Relaxed point defects in Ga2ZnSnAs4 (I-4)

Each is one defect in a periodic cell, named by the atoms that it adds and removes. Nearby atoms may have rearranged, and its site needn't be the most stable one. Unless it was free, the lattice is the bulk crystal's, which may come from another functional.

One interstitial H atom (As16Ga8HSn4Zn4), relaxed in r2SCAN+rVV10 with the lattice free:
33
Lattice="5.779 5.7954 0.0059 -5.7743 0.0071 11.5203 11.5674 -11.6238 -23.0382" pbc="T T T"
H 13.821 -6.632 -19.258
As 10.079 -10.044 -18.728
As 12.885 -7.59 -18.51
As 10.059 -7.313 -15.705
As 13.118 -4.247 -15.698
Ga 8.68 -5.819 -14.333
Zn 11.577 -2.896 -14.347
As 7.161 -7.185 -12.984
As 10.199 -4.421 -13
Ga 5.824 -11.59 -11.533
Ga 5.795 -5.789 -11.505
As 7.136 -4.368 -10.001
As 10.194 -1.352 -9.977
Zn 8.962 -5.492 -8.921
Ga 5.76 -8.742 -8.708
Ga 5.8 -2.864 -8.57
Zn 8.679 0.009 -8.605
As 4.256 -4.254 -7.256
As 7.327 -1.502 -7.235
Ga 2.906 -8.651 -5.712
Sn 5.757 -5.713 -5.665
Sn 5.809 0.007 -5.721
Ga 2.979 -2.976 -5.622
As 4.298 -1.502 -4.188
As 7.311 1.498 -4.157
Ga 2.91 0.027 -2.851
Zn 5.789 2.915 -2.857
As 1.38 -1.354 -1.524
As 4.431 1.394 -1.49
Sn 2.907 -2.854 -0.004
Sn 2.903 2.911 0.014
As 1.402 1.372 1.524
As 4.461 4.415 1.509
